Relaxed structures: PdSe2 on WTeS

In the stack, the two sheets are strained by up to about 3% to share a cell.

The stack (Pd12S20Se24Te20W20), relaxed in r2SCAN+rVV10:
96
Lattice="12.4016 0 0 -4.6457 15.8381 0 0 0 22.1411" pbc="T T F"
Te 7.16 0.267 7
Te 3.823 1.058 7.011
Te 0.495 1.851 7.015
Te 9.568 2.643 7.004
Te 6.227 3.432 7.003
Te 2.897 4.226 7.012
Te -0.434 5.018 7.015
Te 8.636 5.811 7.002
Te 5.299 6.6 7.004
Te 1.968 7.394 7.012
Te -1.363 8.186 7.013
Te 7.706 8.978 7.005
Te 4.372 9.771 7.005
Te 1.036 10.56 7.009
Te -2.294 11.353 7.013
Te 6.777 12.147 7.007
Te 3.445 12.938 7.002
Te 0.105 13.728 7.009
Te -3.222 14.521 7.012
Te 5.85 15.314 7.009
W 9.062 0.788 8.891
W 5.728 1.571 8.89
W 2.397 2.37 8.903
W 11.464 3.161 8.905
W 8.131 3.947 8.884
W 4.801 4.747 8.897
W 1.468 5.536 8.902
W 10.538 6.329 8.9
W 7.196 7.119 8.887
W 3.877 7.914 8.893
W 0.537 8.707 8.903
W 9.604 9.491 8.9
W 6.275 10.291 8.892
W 2.938 11.082 8.89
W -0.39 11.87 8.901
W 8.673 12.666 8.9
W 5.348 13.457 8.895
W 2.01 14.249 8.885
W -1.323 15.039 8.902
W 7.75 15.831 8.902
S 8.629 5.806 10.338
S 3.444 12.947 10.343
S 7.169 0.262 10.35
S 3.832 1.062 10.371
S 0.498 1.85 10.374
S 9.558 2.649 10.367
S 6.237 3.425 10.352
S 2.908 4.232 10.37
S -0.432 5.02 10.38
S 5.307 6.604 10.375
S 1.984 7.401 10.357
S -1.362 8.186 10.38
S 7.699 8.971 10.359
S 4.377 9.782 10.353
S 1.046 10.565 10.376
S -2.296 11.355 10.362
S 6.778 12.144 10.374
S 0.117 13.731 10.369
S -3.22 14.521 10.376
S 5.847 15.32 10.367
Se 6.305 1.07 13.608
Se 11.095 1.838 13.604
Se 1.403 3.7 13.592
Se 6.181 4.495 13.625
Se 8.906 6.345 13.627
Se 1.257 7.117 13.612
Se 3.995 8.965 13.597
Se 8.778 9.772 13.621
Se -0.91 11.62 13.598
Se 3.86 12.393 13.632
Se 6.58 14.25 13.588
Se -1.05 15.043 13.611
Pd 0.311 0.167 14.365
Pd 4.05 1.496 14.371
Pd 7.804 2.815 14.368
Pd -0.855 4.13 14.366
Pd 2.895 5.45 14.365
Pd 6.641 6.776 14.375
Pd -2.005 8.094 14.378
Pd 1.732 9.408 14.363
Pd 5.484 10.726 14.372
Pd -3.172 12.054 14.372
Pd 0.578 13.371 14.367
Pd 4.318 14.691 14.365
Se 9.42 1.137 15.14
Se 7.099 9.058 15.145
Se -2.719 14.336 15.148
Se 1.794 1.916 15.161
Se 4.507 3.779 15.153
Se 9.296 4.548 15.176
Se -0.4 6.412 15.165
Se 4.383 7.191 15.175
Se -0.517 9.837 15.166
Se 2.184 11.69 15.159
Se 6.972 12.473 15.167
Se 2.065 15.114 15.162
